Relaxed structures from a DFT study of an O vacancy near the interface of Al2O3 on As-terminated GaAs(001)

They can include metastable forms and reference structures, such as a clean host or a free molecule. Learned potentials proposed many of the starting structures, and made any amorphous part.

A reaction's end (Al56As56Ga48H5O77, charge +1), relaxed in r2SCAN:
242
Lattice="11.3358 0 0 0 11.3358 0 -0.0883 -0.3394 31.3893" pbc="T T T"
As 9.632 3.462 0.045
As 3.646 3.518 0.266
As 1.129 6.524 0.266
As 7.55 7.3 0.304
As 0.876 0.391 0.381
H 0.064 5.465 0.501
As 10.328 10.011 0.548
As 4.862 10.144 0.743
As 6.572 0.579 0.922
Ga 8.585 5.272 1.401
Ga 11.168 2.51 1.625
Ga 2.712 5.261 1.694
Ga 5.39 2.667 1.761
Ga 0.043 8.06 1.813
Ga 5.908 8.167 1.878
Ga 2.763 11.009 1.892
Ga 8.584 10.929 2.082
As 7.086 3.959 3.012
As 4.248 6.726 3.053
As 9.851 6.666 3.128
As 1.326 3.838 3.158
As 9.948 1.149 3.3
As 4.135 1.154 3.292
As 1.45 9.471 3.255
As 7.155 9.524 3.456
Ga 5.662 5.314 4.504
Ga 8.425 2.558 4.587
Ga 11.284 5.281 4.568
Ga 2.88 8.058 4.623
Ga 0.015 10.959 4.639
Ga 2.724 2.532 4.69
Ga 8.56 8.03 4.723
Ga 5.618 11.023 4.671
As 7.066 1.101 6.041
As 4.242 3.935 6.009
As 9.871 3.909 6.044
As 1.411 6.667 6.014
As 4.228 9.544 6.049
As 1.389 1.04 6.089
As 7.044 6.665 6.056
As 9.953 9.531 6.065
Ga 5.636 2.507 7.443
Ga 8.497 10.972 7.438
Ga 11.284 2.461 7.46
Ga 2.828 5.302 7.468
Ga 8.47 5.288 7.488
Ga 0.034 8.11 7.451
Ga 5.659 8.134 7.454
Ga 2.82 10.959 7.487
As 9.895 1.04 8.895
As 4.25 1.066 8.873
As 1.398 3.866 8.872
As 7.056 3.876 8.901
As 4.24 6.732 8.891
As 9.918 6.72 8.867
As 1.412 9.522 8.895
As 7.085 9.549 8.867
Ga 2.823 2.462 10.301
Ga 8.475 2.458 10.306
Ga -0.02 5.288 10.28
Ga 5.666 5.322 10.302
Ga 2.828 8.131 10.323
Ga 8.502 8.125 10.289
Ga -0.024 10.925 10.295
Ga 5.683 10.99 10.278
As 1.405 1.007 11.69
As 7.104 1.03 11.746
As 4.256 3.908 11.712
As 9.858 3.919 11.713
As 1.407 6.674 11.718
As 7.11 6.705 11.745
As 9.88 9.528 11.747
As 4.262 9.582 11.694
Ga 11.258 2.424 13.013
Ga 5.714 2.518 13.1
Ga 11.281 8.049 13.107
Ga 5.698 8.182 13.077
Ga 2.859 10.978 13.14
Ga 2.84 5.294 13.162
Ga 8.498 10.951 13.216
Ga 8.475 5.288 13.253
As 1.396 3.732 14.421
As 1.398 9.462 14.445
As 4.293 1.159 14.503
As 4.336 6.776 14.522
As 9.949 1.07 14.558
As 7.041 9.512 14.631
As 7.056 3.836 14.701
As 9.925 6.697 14.694
Ga -0.019 5.016 15.897
Ga 2.857 8.161 15.898
Ga 0.137 10.957 15.872
Ga 5.644 11.064 15.937
Ga 2.829 2.477 15.989
Ga 5.548 5.268 16.049
Ga 8.551 2.413 16.122
Ga 8.543 8.221 16.137
As 1.973 6.053 17.022
As 9.621 10.127 17.142
As 3.667 10.19 17.158
As 1.837 0.617 17.373
As 3.733 4.319 17.451
As 7.013 0.945 17.637
As 10.24 3.494 17.552
As 7.068 6.658 17.57
H 5.912 2.009 17.895
Al 9.098 5.478 18.116
H 1.488 6.301 18.434
Al 10.09 9.8 19.394
Al 4.062 9.995 19.521
O 9.655 6.098 19.665
O 10.941 8.279 19.946
Al 7.009 6.337 20.057
O 8.471 10.067 20.1
O 2.42 10.353 20.115
Al 7.494 0.165 20.177
O 2.632 2.005 20.246
O 5.062 0.157 20.324
O 2.274 7.481 20.26
Al 1.399 0.577 20.395
O 5.407 3.23 20.443
Al 1.205 9.032 20.414
O -0.01 10.655 20.449
O 8.272 1.749 20.496
O 5.231 6.236 20.527
Al 4.31 1.85 20.61
O 0.21 1.996 20.596
O 0.336 4.685 20.614
O 7.766 4.74 20.57
Al 4.102 7.679 20.598
O 2.831 4.66 20.822
Al 1.587 5.929 20.812
Al 7.162 3.149 20.891
Al 1.481 3.295 20.943
Al 9.857 4.818 20.933
O 7.846 7.644 20.888
Al 9.676 7.463 20.986
Al 4.555 4.715 21.193
H 5.077 -0.216 21.259
Al 9.965 1.723 21.296
Al 7.887 9.227 21.819
O 9.615 3.339 22.027
O 7.243 10.979 22.011
O 9.843 6.098 22.185
O 9.636 8.949 22.155
O 1.068 9.062 22.18
O 1.72 0.613 22.281
O 4.306 1.736 22.372
O 3.808 7.751 22.397
Al 10.95 10.189 22.377
O 10.108 0.463 22.494
O 1.357 6.367 22.531
O 6.968 2.837 22.632
O 4.299 10.359 22.722
O 1.441 3.449 22.887
O 4.844 4.516 22.889
Al 3.347 0.379 23.028
Al 2.115 7.913 22.987
O 6.695 8.595 23.137
Al 4.948 8.861 23.213
Al 8.531 3.09 23.432
Al 5.406 2.582 23.481
Al 1.305 1.804 23.581
Al 7.52 0.251 23.696
Al 1.308 5.066 23.728
Al 9.55 5.961 23.908
O 8.622 1.577 24.243
O 11.228 10.403 24.18
O 5.999 0.914 24.337
O 8.471 4.554 24.348
O 8.739 7.417 24.426
O 2.695 1.1 24.5
O 8.653 10.438 24.527
Al 10.031 0.442 24.566
O -0.063 1.845 24.63
Al 4.599 5.057 24.618
O 2.764 5.601 24.612
O 2.1 8.547 24.631
O 11.097 5.382 24.666
Al 6.734 7.698 24.791
O 4.932 8.297 24.888
O 4.924 3.307 24.975
O 6.271 5.964 25.019
Al 9.11 8.911 25.318
Al 0.79 9.551 25.378
Al 7.492 4.927 25.842
Al 3.492 9.002 25.803
O 4.233 10.608 25.884
Al 5.61 0.36 25.988
Al 2.844 0.552 26.204
O 7.566 8.539 26.241
O 10.733 8.766 26.254
Al -0.03 2.003 26.421
Al 2.743 6.021 26.407
O 1.906 10.349 26.422
O 10.29 0.523 26.503
O 4.169 5.044 26.506
Al 10.819 5.139 26.508
O 8.986 5.649 26.601
Al 4.731 3.382 26.749
O 4.456 1.503 26.842
O 1.707 1.893 26.815
O 6.982 0.049 26.925
O 10.593 3.485 26.976
O 6.564 3.841 26.955
O 1.144 5.608 26.968
O 3.181 7.683 26.955
Al 7.704 8.411 27.97
Al 11.119 8.69 28.085
Al 10.325 0.313 28.276
O 3.753 3.153 28.425
Al 8.831 5.679 28.387
O 7.408 6.747 28.472
Al 6.942 0.134 28.644
Al 1.734 2.373 28.568
O 10.552 5.537 28.646
O 9.405 8.604 28.59
O 11.202 1.776 28.7
Al 6.824 3.576 28.733
O 1.047 7.629 28.665
O 0.189 10.342 28.659
Al 4.445 1.394 28.756
Al 2.966 7.715 28.757
O 8.49 4.04 28.877
Al 1.048 5.747 28.91
O 5.141 -0.241 28.995
O 6.239 1.934 28.979
O 8.8 0.01 29.113
O 2.657 0.889 29.056
Al 10.533 3.542 29.063
O 1.056 3.902 29.146
O 2.916 5.899 29.059
O 7.107 9.532 29.216
O 4.841 7.791 29.289
O 5.667 4.861 29.388
O 2.946 9.433 29.371
Al 3.911 4.494 29.636
Al 1.747 10.744 29.552
Al 6.107 6.573 29.736
Al 4.76 9.546 29.744
Al 8.801 9.717 29.951
H 6.861 0.403 30.853

A reaction's end (Al56As56Ga48H5O77, charge +1), relaxed in r2SCAN:
242
Lattice="11.3358 0 0 0 11.3358 0 -0.0883 -0.3394 31.3893" pbc="T T T"
As 9.631 3.456 0.045
As 3.649 3.515 0.259
As 1.141 6.525 0.271
As 7.546 7.3 0.306
As 0.887 0.4 0.379
H 0.075 5.47 0.514
As 10.349 10.015 0.568
As 4.865 10.151 0.739
As 6.579 0.583 0.92
Ga 8.594 5.28 1.399
Ga 11.178 2.524 1.624
Ga 2.725 5.268 1.689
Ga 5.397 2.677 1.751
Ga 0.06 8.067 1.819
Ga 5.912 8.181 1.881
Ga 2.771 11.023 1.891
Ga 8.595 10.941 2.084
As 7.088 3.977 3.004
As 4.252 6.743 3.05
As 9.857 6.682 3.124
As 1.334 3.856 3.156
As 4.141 1.172 3.287
As 9.953 1.169 3.296
As 1.458 9.49 3.258
As 7.159 9.543 3.454
Ga 5.668 5.338 4.498
Ga 8.429 2.582 4.579
Ga 11.291 5.304 4.562
Ga 2.888 8.081 4.621
Ga 0.02 10.982 4.637
Ga 2.731 2.554 4.686
Ga 8.568 8.052 4.719
Ga 5.623 11.048 4.666
As 7.068 1.133 6.032
As 9.87 3.939 6.034
As 4.243 3.966 6.003
As 1.411 6.698 6.006
As 7.044 6.695 6.049
As 4.231 9.574 6.042
As 1.388 1.069 6.084
As 9.952 9.562 6.06
Ga 5.641 2.544 7.434
Ga 0.036 8.144 7.443
Ga 5.663 8.171 7.447
Ga 8.497 11.01 7.429
Ga 11.283 2.497 7.45
Ga 2.828 5.337 7.459
Ga 8.47 5.322 7.478
Ga 2.823 10.992 7.479
As 4.249 1.11 8.858
As 9.889 1.084 8.886
As 1.391 3.909 8.86
As 7.056 3.917 8.895
As 4.236 6.775 8.877
As 9.912 6.76 8.853
As 1.41 9.563 8.885
As 7.079 9.596 8.858
Ga 2.818 2.507 10.281
Ga 8.476 2.506 10.305
Ga -0.029 5.333 10.268
Ga 5.657 5.368 10.286
Ga 2.829 8.177 10.313
Ga 8.502 8.175 10.27
Ga -0.026 10.973 10.279
Ga 5.68 11.046 10.269
As 1.401 1.06 11.671
As 7.093 1.091 11.745
As 4.236 3.96 11.692
As 9.864 3.966 11.713
As 1.395 6.727 11.701
As 7.097 6.763 11.715
As 4.25 9.646 11.682
As 9.877 9.582 11.723
Ga 11.275 2.472 13.017
Ga 5.703 8.256 13.047
Ga 5.692 2.588 13.09
Ga 2.809 5.335 13.143
Ga 11.28 8.113 13.088
Ga 2.843 11.043 13.133
Ga 8.461 5.357 13.219
Ga 8.503 11.007 13.194
As 1.376 9.54 14.449
As 9.951 1.125 14.539
As 4.272 1.223 14.502
As 1.381 3.801 14.458
As 4.286 6.867 14.46
As 9.928 6.751 14.646
As 7.043 9.576 14.604
As 7.047 3.913 14.668
Ga 5.683 -0.17 15.913
Ga 11.22 5.058 15.906
Ga 5.484 5.356 15.941
Ga 2.825 8.222 15.887
Ga 0.112 11.02 15.9
Ga 2.793 2.502 16.02
Ga 8.527 2.45 16.086
Ga 8.597 8.292 16.063
As 1.901 6.14 16.985
As 9.569 10.206 17.149
As 3.707 10.222 17.152
As 1.849 0.638 17.42
As 3.723 4.484 17.442
As 7.109 6.697 17.41
As 10.122 3.604 17.508
As 7.027 1.056 17.572
H 5.922 2.138 17.738
H 1.429 6.39 18.396
Al 8.679 5.183 18.614
H 4.608 5.763 19.164
Al 9.969 9.846 19.42
Al 4.155 10.264 19.517
Al 6.491 7.441 19.575
O 9.695 6.096 19.718
O 10.826 8.33 19.94
O 5.255 0.272 20.129
O 4.911 6.194 20.063
O 8.318 10.1 20.11
O 8.12 4.335 20.181
O 2.156 7.499 20.198
O 2.483 10.327 20.177
Al 7.215 0.126 20.305
O 2.682 1.974 20.324
Al 1.409 0.572 20.445
Al 1.107 9.067 20.383
O -0.012 10.655 20.427
O 5.406 3.269 20.515
Al 3.894 7.782 20.538
O 8.188 1.602 20.605
Al 4.395 1.787 20.637
O 0.2 1.962 20.634
O 0.312 4.632 20.656
O 2.786 4.648 20.807
Al 1.521 5.909 20.802
O 7.693 7.707 20.801
Al 7.187 3.076 20.89
Al 9.575 7.408 20.94
Al 1.476 3.26 20.979
Al 9.846 4.748 20.959
Al 4.498 4.711 21.214
Al 9.928 1.649 21.318
Al 7.832 9.22 21.866
O 9.627 3.259 22.093
O 9.566 8.895 22.141
O 7.184 10.907 22.14
O 9.711 6.052 22.196
O 1.018 9.036 22.159
O 1.71 0.602 22.314
O 3.762 7.739 22.302
O 4.38 1.647 22.409
Al 10.897 10.118 22.409
O 10.083 0.387 22.52
O 1.326 6.361 22.516
O 6.943 2.871 22.673
O 4.862 5.039 22.819
O 1.463 3.431 22.915
Al 3.332 0.328 23.03
Al 2.081 7.911 22.978
O 4.128 10.211 22.971
O 6.678 8.514 23.169
Al 4.926 8.758 23.232
Al 8.537 3.035 23.473
Al 1.33 1.793 23.622
Al 5.517 2.286 23.592
Al 1.306 5.062 23.728
Al 7.564 0.139 23.781
Al 9.526 5.918 23.924
O 11.218 10.335 24.196
O 8.615 1.514 24.277
O 6.044 0.787 24.442
O 8.49 4.492 24.398
O 2.733 1.083 24.517
O 8.742 7.377 24.468
Al 10.055 0.393 24.603
Al 4.629 5.116 24.567
O 2.737 5.601 24.616
O 2.074 8.481 24.637
O 8.688 10.367 24.596
O -0.051 1.794 24.654
O 11.091 5.361 24.659
O 4.936 3.33 24.835
Al 6.741 7.645 24.827
O 4.903 8.176 24.897
O 6.313 5.932 25.087
Al 9.119 8.842 25.385
Al 0.784 9.491 25.394
Al 3.485 8.943 25.795
Al 7.516 4.885 25.875
O 4.25 10.524 26.007
Al 5.629 0.25 26.094
Al 2.853 0.503 26.211
O 7.554 8.504 26.279
O 10.74 8.714 26.293
Al 2.735 5.981 26.403
O 1.896 10.32 26.404
O 10.299 0.483 26.528
Al -0.019 1.963 26.454
O 4.169 5.002 26.462
Al 10.823 5.104 26.493
O 9.008 5.623 26.631
Al 4.741 3.349 26.662
O 4.489 1.484 26.812
O 1.726 1.857 26.818
O 6.556 3.769 26.929
O 7.035 -0.008 26.985
O 10.605 3.456 26.979
O 1.133 5.58 26.98
O 3.166 7.642 26.961
Al 7.701 8.389 28.009
Al 11.124 8.66 28.118
Al 10.334 0.281 28.304
O 3.757 3.122 28.399
Al 8.844 5.649 28.417
O 7.421 6.719 28.495
Al 1.768 2.354 28.563
O 9.407 8.582 28.619
Al 6.964 0.109 28.703
Al 4.459 1.379 28.75
O 11.22 1.751 28.693
Al 6.812 3.547 28.718
O 10.557 5.492 28.705
O 1.051 7.598 28.686
O 0.203 10.314 28.676
Al 2.968 7.687 28.759
O 8.474 4.009 28.869
Al 1.052 5.719 28.92
O 5.149 -0.262 28.988
O 6.244 1.906 28.995
O 2.922 5.87 29.048
O 2.679 0.861 29.05
Al 10.557 3.52 29.076
O 8.819 -0.018 29.16
O 1.079 3.871 29.154
O 4.847 7.767 29.288
O 7.11 9.509 29.261
O 5.666 4.837 29.371
O 2.953 9.407 29.374
Al 3.913 4.463 29.611
Al 1.763 10.723 29.56
Al 6.107 6.544 29.742
Al 4.767 9.525 29.741
Al 8.808 9.683 29.992
H 6.869 0.412 30.851

A reaction's end (Al56As56Ga48H5O77, charge +1), relaxed in r2SCAN:
242
Lattice="11.3358 0 0 0 11.3358 0 -0.0883 -0.3394 31.3893" pbc="T T T"
As 9.63 3.451 0.043
As 3.657 3.511 0.255
As 1.141 6.518 0.273
As 7.552 7.291 0.302
As 0.885 0.389 0.385
H 0.076 5.46 0.512
As 10.345 10.002 0.558
As 4.867 10.135 0.747
As 6.579 0.569 0.928
Ga 8.592 5.266 1.398
Ga 11.175 2.504 1.619
Ga 2.724 5.251 1.692
Ga 5.399 2.665 1.754
Ga 0.057 8.053 1.82
Ga 5.917 8.159 1.879
Ga 2.773 11.006 1.893
Ga 8.597 10.92 2.085
As 7.095 3.954 3.008
As 4.259 6.717 3.051
As 9.86 6.659 3.125
As 1.337 3.829 3.153
As 9.959 1.144 3.297
As 4.146 1.151 3.288
As 1.464 9.467 3.257
As 7.165 9.517 3.455
Ga 5.674 5.308 4.501
Ga 8.435 2.553 4.582
Ga 11.296 5.274 4.561
Ga 2.894 8.051 4.62
Ga 0.026 10.954 4.637
Ga 2.735 2.527 4.686
Ga 8.572 8.023 4.72
Ga 5.629 11.019 4.666
As 7.079 1.096 6.034
As 4.254 3.929 6.004
As 9.884 3.903 6.037
As 1.423 6.66 6.006
As 4.243 9.538 6.043
As 1.402 1.034 6.085
As 7.056 6.658 6.051
As 9.965 9.525 6.06
Ga 5.65 2.501 7.435
Ga 0.047 8.102 7.442
Ga 5.674 8.13 7.448
Ga 8.509 10.968 7.429
Ga 11.297 2.457 7.452
Ga 2.841 5.296 7.46
Ga 8.485 5.282 7.481
Ga 2.835 10.952 7.48
As 9.909 1.034 8.885
As 4.268 1.058 8.863
As 1.412 3.861 8.863
As 7.07 3.87 8.891
As 4.253 6.726 8.879
As 9.932 6.714 8.858
As 1.427 9.514 8.884
As 7.1 9.545 8.859
Ga 2.839 2.455 10.286
Ga 8.49 2.453 10.295
Ga -0.006 5.282 10.271
Ga 5.68 5.319 10.288
Ga 2.842 8.124 10.312
Ga 8.519 8.123 10.278
Ga -0.009 10.919 10.279
Ga 5.699 10.985 10.271
As 1.421 0.998 11.671
As 7.124 1.024 11.737
As 4.269 3.903 11.693
As 9.876 3.912 11.702
As 1.42 6.671 11.709
As 7.123 6.705 11.726
As 9.902 9.523 11.735
As 4.274 9.574 11.682
Ga 11.278 2.411 12.996
Ga 5.73 2.519 13.08
Ga 2.852 5.284 13.145
Ga -0.036 8.047 13.103
Ga 5.714 8.179 13.064
Ga 2.868 10.969 13.124
Ga 8.49 5.293 13.228
Ga 8.526 10.946 13.205
As 1.41 3.724 14.408
As 4.303 1.149 14.467
As 9.985 1.061 14.547
As 4.35 6.761 14.504
As 1.415 9.458 14.455
As 7.058 9.511 14.61
As 7.082 3.842 14.664
As 9.94 6.695 14.681
Ga -0.011 5.005 15.882
Ga 2.861 8.119 15.889
Ga 0.149 10.944 15.895
Ga 5.703 11.112 15.903
Ga 2.857 2.466 15.96
Ga 5.568 5.252 16.023
Ga 8.559 2.402 16.078
Ga 8.557 8.226 16.12
As 1.996 6.013 17.02
As 9.609 10.133 17.147
As 3.718 10.163 17.12
As 1.884 0.613 17.37
As 3.769 4.287 17.433
As 10.227 3.509 17.532
As 7.057 6.67 17.543
As 7.052 1.01 17.56
H 5.969 2.108 17.726
Al 9.089 5.497 18.091
H 1.5 6.238 18.436
Al 9.983 9.853 19.428
Al 4.066 10.437 19.45
O 9.603 6.117 19.66
O 10.892 8.32 19.947
Al 6.993 6.352 20.027
O 5.207 0.346 20.098
H 4.769 8.944 20.075
O 8.339 10.159 20.109
O 2.254 7.549 20.203
O 2.466 10.415 20.184
Al 7.22 0.199 20.253
O 2.635 2.03 20.319
Al 1.371 0.635 20.442
O 5.178 6.279 20.416
Al 1.162 9.111 20.391
O -0.014 10.682 20.417
O 8.126 1.751 20.545
O 5.358 3.294 20.51
Al 4.348 1.844 20.646
O 0.16 2.028 20.6
O 0.277 4.716 20.624
O 7.724 4.77 20.605
Al 3.999 7.587 20.631
O 2.774 4.726 20.769
Al 1.516 5.978 20.774
Al 1.446 3.336 20.95
Al 9.789 4.834 20.935
O 7.8 7.679 20.865
Al 7.098 3.191 20.968
Al 9.634 7.485 20.978
Al 4.499 4.772 21.188
Al 9.882 1.723 21.271
Al 7.84 9.257 21.815
O 9.54 3.34 22.017
O 9.595 8.984 22.128
O 7.175 10.965 22.094
O 9.798 6.121 22.181
O 1.039 9.1 22.16
O 1.653 0.652 22.309
O 4.328 1.676 22.411
O 3.781 7.78 22.361
Al 10.916 10.213 22.388
O 10.059 0.469 22.475
O 1.339 6.423 22.499
O 6.899 2.866 22.718
O 1.422 3.489 22.886
O 4.767 4.879 22.854
Al 3.278 0.366 23.025
Al 2.092 7.971 22.985
O 4.084 10.256 22.964
O 6.667 8.58 23.151
Al 4.923 8.837 23.263
Al 8.503 3.083 23.46
Al 1.294 1.855 23.613
Al 5.449 2.329 23.603
Al 7.541 0.193 23.745
Al 1.298 5.12 23.708
Al 9.532 5.969 23.906
O 11.216 10.421 24.18
O 8.602 1.564 24.263
O 6.019 0.814 24.433
O 8.484 4.55 24.371
O 8.731 7.423 24.436
O 2.689 1.127 24.512
Al 10.03 0.45 24.608
Al 4.588 5.102 24.582
O 2.715 5.64 24.626
O 2.062 8.537 24.645
O 8.673 10.423 24.575
O 11.255 1.863 24.653
O 11.086 5.409 24.652
Al 6.728 7.682 24.811
O 4.901 3.325 24.895
O 4.913 8.245 24.92
O 6.288 5.962 25.058
Al 9.102 8.892 25.359
Al 0.768 9.559 25.381
Al 3.473 8.983 25.806
Al 7.498 4.928 25.859
O 4.221 10.571 26.002
Al 5.611 0.286 26.088
Al 2.833 0.551 26.211
O 7.552 8.534 26.261
O 10.724 8.767 26.269
Al 2.718 6.016 26.411
O 1.867 10.375 26.416
O 10.283 0.528 26.522
Al -0.033 2.01 26.456
O 4.149 5.034 26.476
Al 10.811 5.144 26.486
O 8.994 5.66 26.62
Al 4.724 3.379 26.698
O 4.473 1.509 26.834
O 1.711 1.907 26.818
O 6.551 3.818 26.934
O 7.011 0.013 26.986
O 10.585 3.5 26.982
O 1.116 5.617 26.985
O 3.153 7.678 26.965
Al 7.692 8.42 27.993
Al 11.115 8.694 28.1
Al 10.321 0.316 28.298
O 3.744 3.153 28.411
Al 8.831 5.684 28.409
O 7.406 6.751 28.482
Al 1.751 2.387 28.568
O 9.399 8.61 28.601
Al 6.95 0.137 28.704
O 11.204 1.785 28.687
Al 6.808 3.578 28.72
O 10.54 5.53 28.708
O 1.036 7.632 28.686
O 0.187 10.346 28.671
Al 4.445 1.405 28.762
Al 2.956 7.716 28.763
O 8.469 4.043 28.874
Al 1.035 5.751 28.924
O 5.139 -0.232 29.011
O 6.236 1.938 28.993
O 2.659 0.89 29.051
Al 10.538 3.555 29.073
O 2.908 5.899 29.054
O 8.809 0.01 29.154
O 1.062 3.904 29.156
O 4.836 7.792 29.29
O 7.105 9.532 29.255
O 5.655 4.865 29.372
O 2.944 9.435 29.374
Al 3.903 4.494 29.622
Al 1.749 10.748 29.554
Al 6.1 6.571 29.737
Al 4.757 9.547 29.748
Al 8.805 9.708 29.977
H 6.872 0.394 30.859

A reaction's end (Al56As56Ga48H5O77, charge +1), relaxed in r2SCAN:
242
Lattice="11.3358 0 0 0 11.3358 0 -0.0883 -0.3394 31.3893" pbc="T T T"
As 9.629 3.451 0.04
As 3.648 3.51 0.258
As 1.129 6.515 0.262
As 7.546 7.292 0.297
As 0.875 0.388 0.38
H 0.063 5.458 0.497
As 10.331 10.006 0.546
As 4.861 10.137 0.741
As 6.572 0.572 0.915
Ga 8.582 5.266 1.397
Ga 11.166 2.507 1.625
Ga 2.712 5.253 1.691
Ga 5.391 2.662 1.756
Ga 0.044 8.053 1.81
Ga 5.907 8.159 1.876
Ga 2.762 11.004 1.891
Ga 8.584 10.923 2.08
As 7.085 3.955 3.007
As 4.247 6.72 3.049
As 9.85 6.66 3.122
As 1.325 3.833 3.154
As 9.946 1.144 3.296
As 4.135 1.15 3.287
As 1.448 9.467 3.253
As 7.154 9.518 3.451
Ga 5.661 5.31 4.502
Ga 8.423 2.554 4.585
Ga 11.282 5.277 4.565
Ga 2.879 8.053 4.621
Ga 0.013 10.954 4.639
Ga 2.723 2.528 4.688
Ga 8.559 8.025 4.721
Ga 5.616 11.018 4.668
As 7.064 1.098 6.035
As 4.24 3.931 6.006
As 9.869 3.905 6.04
As 1.408 6.664 6.009
As 4.226 9.54 6.045
As 1.386 1.036 6.086
As 7.042 6.662 6.053
As 9.949 9.528 6.062
Ga 5.634 2.503 7.44
Ga 0.031 8.105 7.449
Ga 8.492 10.97 7.436
Ga 11.281 2.459 7.458
Ga 2.825 5.299 7.465
Ga 8.468 5.285 7.487
Ga 5.657 8.132 7.453
Ga 2.818 10.955 7.487
As 9.889 1.038 8.891
As 4.249 1.063 8.869
As 1.395 3.865 8.869
As 7.052 3.873 8.897
As 4.235 6.73 8.886
As 9.915 6.717 8.864
As 1.408 9.518 8.891
As 7.08 9.548 8.865
Ga 2.82 2.461 10.296
Ga 8.47 2.456 10.307
Ga -0.023 5.286 10.281
Ga 5.661 5.321 10.298
Ga 2.822 8.127 10.323
Ga 8.5 8.126 10.286
Ga -0.03 10.922 10.29
Ga 5.678 10.987 10.281
As 1.401 1.004 11.678
As 7.099 1.028 11.747
As 4.248 3.909 11.707
As 9.857 3.916 11.711
As 1.4 6.674 11.721
As 7.104 6.708 11.734
As 9.879 9.525 11.746
As 4.252 9.579 11.694
Ga 11.26 2.417 13.008
Ga 5.702 2.518 13.097
Ga 11.28 8.052 13.117
Ga 5.692 8.179 13.074
Ga 2.84 10.974 13.138
Ga 2.833 5.292 13.166
Ga 8.47 5.296 13.242
Ga 8.498 10.948 13.216
As 1.389 3.728 14.426
As 4.27 1.154 14.486
As 4.327 6.777 14.524
As 1.392 9.461 14.467
As 9.964 1.062 14.551
As 7.03 9.514 14.621
As 7.057 3.845 14.675
As 9.918 6.699 14.697
Ga -0.021 5.017 15.903
Ga 2.869 8.174 15.921
Ga 0.125 10.947 15.906
Ga 5.636 11.082 15.92
Ga 2.824 2.467 15.992
Ga 5.546 5.26 16.035
Ga 8.546 2.408 16.08
Ga 8.527 8.231 16.134
As 1.978 6.046 17.027
As 9.577 10.144 17.158
As 3.692 10.179 17.196
As 1.847 0.601 17.394
As 3.74 4.307 17.445
As 7.027 1.002 17.539
As 10.214 3.497 17.542
As 7.049 6.66 17.56
H 5.942 2.094 17.738
Al 9.083 5.487 18.103
H 1.479 6.26 18.445
Al 9.992 9.853 19.432
O 9.657 6.108 19.648
Al 4.177 10.14 19.58
O 10.896 8.327 19.939
Al 6.978 6.354 20.043
Al 7.203 0.2 20.126
O 5.244 0.278 20.086
O 8.346 10.175 20.144
O 2.257 7.518 20.239
O 2.478 10.389 20.168
O 2.666 2.01 20.27
Al 1.418 0.598 20.364
O 5.402 3.263 20.444
Al 1.191 9.077 20.38
O -0.012 10.677 20.428
O 8.159 1.714 20.513
Al 4.384 1.803 20.539
O 5.201 6.271 20.537
O 0.207 1.993 20.607
O 0.329 4.688 20.608
O 7.751 4.768 20.567
Al 4.09 7.741 20.554
O 2.815 4.681 20.803
Al 1.574 5.947 20.772
Al 7.148 3.174 20.897
Al 1.489 3.302 20.929
Al 9.848 4.823 20.908
O 7.832 7.669 20.851
Al 9.655 7.472 20.963
Al 9.914 1.697 21.24
Al 4.536 4.724 21.176
Al 7.844 9.252 21.792
O 9.585 3.326 21.976
O 9.597 8.977 22.13
O 7.075 10.938 22.128
O 9.83 6.107 22.168
O 1.037 9.075 22.156
O 1.742 0.593 22.277
O 4.37 1.696 22.332
O 3.752 7.832 22.371
Al 10.924 10.199 22.358
O 10.07 0.462 22.475
O 1.348 6.366 22.509
H 5.412 10.796 22.493
O 6.963 2.877 22.65
O 4.526 10.409 22.799
O 1.457 3.444 22.88
O 4.816 4.524 22.883
Al 3.37 0.409 22.987
Al 2.062 7.92 22.966
O 6.692 8.511 23.14
Al 4.962 8.737 23.245
Al 8.541 3.094 23.414
Al 5.4 2.604 23.467
Al 1.315 1.799 23.566
Al 7.536 0.269 23.744
Al 1.316 5.065 23.709
Al 9.561 5.962 23.892
O 11.23 10.412 24.162
O 8.639 1.595 24.255
O 8.498 4.55 24.344
O 6.01 0.94 24.364
O 8.758 7.415 24.436
O 2.723 1.086 24.476
Al 10.042 0.447 24.565
O -0.044 1.837 24.621
Al 4.588 5.054 24.619
O 11.107 5.384 24.649
O 2.757 5.614 24.608
O 2.108 8.579 24.6
O 8.665 10.445 24.552
Al 6.771 7.658 24.807
O 4.923 8.241 24.913
O 4.881 3.299 24.965
O 6.287 5.934 25.02
Al 9.119 8.913 25.329
Al 0.792 9.569 25.369
Al 7.509 4.898 25.839
Al 3.482 9 25.813
O 4.25 10.596 25.846
Al 5.616 0.358 25.997
Al 2.86 0.552 26.189
O 7.572 8.529 26.245
O 10.746 8.774 26.249
Al -0.017 2 26.416
Al 2.734 6.016 26.409
O 1.927 10.346 26.412
O 10.307 0.517 26.495
O 4.166 5.045 26.503
Al 10.82 5.13 26.489
O 8.992 5.638 26.603
Al 4.722 3.376 26.742
O 4.453 1.488 26.843
O 1.721 1.887 26.801
O 6.989 0.037 26.928
O 6.56 3.816 26.94
O 10.599 3.479 26.959
O 1.134 5.606 26.967
O 3.158 7.682 26.954
Al 7.71 8.403 27.976
Al 11.125 8.687 28.084
Al 10.331 0.311 28.27
O 3.752 3.145 28.415
Al 8.833 5.666 28.391
O 7.412 6.738 28.47
Al 6.945 0.121 28.649
Al 1.742 2.367 28.559
O 9.412 8.6 28.585
O 11.212 1.774 28.685
Al 6.819 3.563 28.724
O 10.549 5.519 28.665
O 1.043 7.621 28.669
O 0.197 10.34 28.65
Al 4.444 1.384 28.76
Al 2.959 7.708 28.758
O 8.484 4.026 28.866
Al 1.043 5.74 28.916
O 5.139 -0.255 28.985
O 6.235 1.922 28.977
O 2.914 5.893 29.049
O 8.808 0.007 29.107
O 2.659 0.883 29.055
Al 10.54 3.538 29.069
O 1.064 3.894 29.141
O 7.116 9.529 29.217
O 4.839 7.785 29.279
O 5.664 4.853 29.372
O 2.941 9.426 29.369
Al 3.908 4.487 29.63
Al 1.747 10.741 29.558
Al 6.105 6.564 29.731
Al 4.753 9.538 29.746
Al 8.81 9.715 29.95
H 6.863 0.394 30.845
